Relaxed surfaces of Zn2TeSe (R3m)

Miller indices refer to the conventional cell with roughly a = 4.2 Å, c = 20.6 Å. A slab's termination, or an adsorbate's site, needn't be the most stable one. Unless it was free, the lattice is the bulk crystal's, which may come from another functional.

A (11-20) slab (7 Se, 7 Te and 14 Zn atoms), relaxed in r2SCAN+rVV10:
28
Lattice="7.1451 0 0 -2.3821 6.7369 0 0 0 26.6366" pbc="T T F"
Te 4.69 4.104 6.676
Se 2.35 0.815 7.106
Zn -2.123 6.499 7.475
Zn 2.516 3.14 7.693
Zn 5.849 3.447 8.935
Te 5.794 0.852 9.118
Se 1.021 4.229 9.247
Zn 0.933 6.723 9.178
Zn 7.09 0.053 11.226
Te 4.62 4.196 11.16
Se 2.245 0.853 11.266
Zn 2.128 3.341 11.295
Te 5.794 0.835 13.318
Zn 5.87 3.422 13.318
Se 1.032 4.228 13.318
Zn 0.934 6.717 13.318
Zn 2.128 3.341 15.341
Zn 7.09 0.053 15.41
Se 2.245 0.853 15.371
Te 4.62 4.196 15.477
Se 1.021 4.229 17.389
Te 5.794 0.852 17.518
Zn 0.933 6.723 17.459
Zn 5.849 3.447 17.702
Zn 2.516 3.14 18.943
Zn -2.123 6.499 19.162
Se 2.35 0.815 19.531
Te 4.69 4.104 19.961

A (11-20) slab (10 Se, 10 Te and 20 Zn atoms), relaxed in r2SCAN+rVV10 with the first 16 atoms held:
40
Lattice="7.1451 0 0 -2.3821 6.7369 0 0 0 32.8249" pbc="T T F"
Te 5.842 0.803 13.318
Zn -1.18 3.372 13.318
Se 1.109 4.182 13.318
Zn 0.995 6.668 13.318
Zn 0.011 0.004 15.381
Se 2.3 0.813 15.381
Zn 2.186 3.299 15.381
Te 4.651 4.171 15.381
Te 5.842 0.803 17.444
Zn -1.18 3.372 17.444
Se 1.109 4.182 17.444
Zn 0.995 6.668 17.444
Zn 0.011 0.004 19.507
Se 2.3 0.813 19.507
Zn 2.186 3.299 19.507
Te 4.651 4.171 19.507
Te 4.756 4.06 6.665
Se 2.416 0.766 7.112
Zn -2.059 6.453 7.476
Zn 2.589 3.093 7.693
Zn 5.915 3.404 8.923
Te 5.857 0.807 9.119
Se 1.091 4.179 9.25
Zn 1 6.671 9.184
Zn -0.001 0.004 11.231
Te 4.7 4.147 11.151
Se 2.303 0.804 11.273
Zn 2.211 3.293 11.293
Zn 1.02 6.661 21.532
Zn -1.192 3.372 21.594
Se 1.112 4.172 21.552
Te 5.891 0.779 21.674
Se 2.282 0.81 23.575
Zn 2.191 3.303 23.641
Te 4.666 4.176 23.706
Zn 7.106 0.035 23.902
Zn 1.398 6.461 25.132
Zn -0.868 3.084 25.349
Se 1.225 4.134 25.713
Te 5.947 0.692 26.16

A (11-20) slab with H added as an adsorbate (1 H, 5 Se, 5 Te and 10 Zn atoms, net moment 1 μB), relaxed in r2SCAN with the first 12 atoms held:
21
Lattice="7.219 0 0 -2.4103 6.811 0 0 0 22.6026" pbc="T T F"
Te 4.718 4.173 5.553
Se 2.329 0.845 5.908
Zn -2.172 6.595 6.308
Zn 2.517 3.175 6.494
Zn 5.885 3.495 7.816
Te 5.822 0.878 7.941
Zn 3.329 0.001 7.968
Se 1.004 4.296 8.023
Zn 7.139 0.073 10.051
Se 2.243 0.877 10.051
Zn 2.127 3.394 10.051
Te 4.651 4.26 10.051
Se 1.011 4.317 12.049
Zn 3.347 0.025 12.126
Te 5.863 0.871 12.198
Zn 5.898 3.497 12.247
Zn -2.063 6.651 13.821
Zn 2.226 3.275 13.896
Se 2.42 0.913 14.2
Te 4.938 4.231 14.605
H 2.501 4.318 15.073

A (11-20) slab with H added as an adsorbate (1 H, 5 Se, 5 Te and 10 Zn atoms, net moment 0.8 μB), relaxed in r2SCAN with the first 12 atoms held:
21
Lattice="7.219 0 0 -2.4103 6.811 0 0 0 22.6026" pbc="T T F"
Te 4.718 4.173 5.553
Se 2.329 0.845 5.908
Zn -2.172 6.595 6.308
Zn 2.517 3.175 6.494
Zn 5.885 3.495 7.816
Te 5.822 0.878 7.941
Zn 3.329 0.001 7.968
Se 1.004 4.296 8.023
Zn 7.139 0.073 10.051
Se 2.243 0.877 10.051
Zn 2.127 3.394 10.051
Te 4.651 4.26 10.051
Se 1.06 4.197 12.115
Te 5.732 0.811 12.165
Zn 0.683 6.716 12.233
Zn 5.896 3.455 12.294
H -1.03 6.024 12.28
Zn -2.02 6.562 13.593
Zn 2.603 3.182 13.671
Se 2.368 0.922 14.383
Te 4.79 4.183 14.572

A (11-20) slab with H added as an adsorbate (1 H, 5 Se, 5 Te and 10 Zn atoms, net moment 1 μB), relaxed in r2SCAN with the first 12 atoms held:
21
Lattice="7.219 0 0 -2.4103 6.811 0 0 0 22.6026" pbc="T T F"
Te 4.718 4.173 5.553
Se 2.329 0.845 5.908
Zn -2.172 6.595 6.308
Zn 2.517 3.175 6.494
Zn 5.885 3.495 7.816
Te 5.822 0.878 7.941
Zn 3.329 0.001 7.968
Se 1.004 4.296 8.023
Zn 7.139 0.073 10.051
Se 2.243 0.877 10.051
Zn 2.127 3.394 10.051
Te 4.651 4.26 10.051
Zn 1.055 6.806 12.006
Se 0.978 4.303 12.068
Te 5.918 0.832 12.248
Zn 5.827 3.464 12.306
Zn 2.593 3.328 13.56
Se 2.092 0.93 13.911
Te 4.75 4.102 14.615
Zn 4.349 6.745 14.686
H 3.109 0.752 14.956

A (11-20) slab with H added as an adsorbate (1 H, 5 Se, 5 Te and 10 Zn atoms), relaxed in r2SCAN with the first 12 atoms held:
21
Lattice="7.219 0 0 -2.4103 6.811 0 0 0 22.6026" pbc="T T F"
Te 4.718 4.173 5.553
Se 2.329 0.845 5.908
Zn -2.172 6.595 6.308
Zn 2.517 3.175 6.494
Zn 5.885 3.495 7.816
Te 5.822 0.878 7.941
Zn 3.329 0.001 7.968
Se 1.004 4.296 8.023
Zn 7.139 0.073 10.051
Se 2.243 0.877 10.051
Zn 2.127 3.394 10.051
Te 4.651 4.26 10.051
Zn -0.923 3.206 11.696
Zn 0.855 6.797 12.129
Se 1.129 4.271 12.152
Te 5.848 0.781 12.266
Zn 2.026 3.084 14.231
Zn -2.254 6.733 14.249
Se 2.406 0.66 14.283
H 2.314 5.895 15.316
Te 3.623 4.883 15.53

A (11-20) slab with H added as an adsorbate (1 H, 5 Se, 5 Te and 10 Zn atoms, net moment 1 μB), relaxed in r2SCAN with the first 12 atoms held:
21
Lattice="7.219 0 0 -2.4103 6.811 0 0 0 22.6026" pbc="T T F"
Te 4.718 4.173 5.553
Se 2.329 0.845 5.908
Zn -2.172 6.595 6.308
Zn 2.517 3.175 6.494
Zn 5.885 3.495 7.816
Te 5.822 0.878 7.941
Zn 3.329 0.001 7.968
Se 1.004 4.296 8.023
Zn 7.139 0.073 10.051
Se 2.243 0.877 10.051
Zn 2.127 3.394 10.051
Te 4.651 4.26 10.051
Zn -0.931 3.225 11.729
Se 1.139 4.269 12.121
Zn 0.863 6.778 12.122
Te 5.853 0.783 12.266
Zn -2.204 6.604 14.174
Se 2.401 0.637 14.263
Zn 1.797 3.058 14.378
H 2.362 5.894 15.291
Te 3.646 4.848 15.494

A (11-20) slab (5 Se, 5 Te and 10 Zn atoms), relaxed in r2SCAN with the first 12 atoms held:
20
Lattice="7.219 0 0 -2.4103 6.811 0 0 0 22.6026" pbc="T T F"
Te 4.718 4.173 5.553
Se 2.329 0.845 5.908
Zn -2.172 6.595 6.308
Zn 2.517 3.175 6.494
Zn 5.885 3.495 7.816
Te 5.822 0.878 7.941
Zn 3.329 0.001 7.968
Se 1.004 4.296 8.023
Zn 7.139 0.073 10.051
Se 2.243 0.877 10.051
Zn 2.127 3.394 10.051
Te 4.651 4.26 10.051
Zn 3.337 0.007 12.131
Se 1.015 4.303 12.08
Te 5.826 0.889 12.161
Zn 5.896 3.505 12.283
Zn 2.54 3.188 13.599
Zn -2.166 6.608 13.795
Se 2.336 0.861 14.189
Te 4.735 4.186 14.55

A (11-20) slab with CO added as an adsorbate (1 C, 1 O, 5 Se, 5 Te and 10 Zn atoms), relaxed in r2SCAN with the first 12 atoms held:
22
Lattice="7.219 0 0 -2.4103 6.811 0 0 0 22.6026" pbc="T T F"
Te 4.718 4.173 5.553
Se 2.329 0.845 5.908
Zn -2.172 6.595 6.308
Zn 2.517 3.175 6.494
Zn 5.885 3.495 7.816
Te 5.822 0.878 7.941
Zn 3.329 0.001 7.968
Se 1.004 4.296 8.023
Zn 7.139 0.073 10.051
Se 2.243 0.877 10.051
Zn 2.127 3.394 10.051
Te 4.651 4.26 10.051
Zn 3.328 0.009 12.126
Se 1.015 4.3 12.067
Te 5.828 0.878 12.172
Zn 5.897 3.499 12.263
Zn 2.347 3.252 13.833
Zn -2.164 6.592 13.805
Se 2.336 0.837 14.199
Te 4.732 4.163 14.533
C 1.346 3.959 15.639
O 1.088 4.328 16.669

A (11-20) slab with CO added as an adsorbate (1 C, 1 O, 5 Se, 5 Te and 10 Zn atoms), relaxed in r2SCAN with the first 12 atoms held:
22
Lattice="7.219 0 0 -2.4103 6.811 0 0 0 22.6026" pbc="T T F"
Te 4.718 4.173 5.553
Se 2.329 0.845 5.908
Zn -2.172 6.595 6.308
Zn 2.517 3.175 6.494
Zn 5.885 3.495 7.816
Te 5.822 0.878 7.941
Zn 3.329 0.001 7.968
Se 1.004 4.296 8.023
Zn 7.139 0.073 10.051
Se 2.243 0.877 10.051
Zn 2.127 3.394 10.051
Te 4.651 4.26 10.051
Zn 3.319 0.004 12.134
Se 1.008 4.295 12.086
Te 5.826 0.869 12.157
Zn 5.886 3.49 12.27
Zn 2.525 3.175 13.614
Zn -2.316 6.756 14.055
Se 2.329 0.85 14.195
Te 4.728 4.19 14.528
C 6.34 0.623 15.85
O 5.832 0.753 16.846
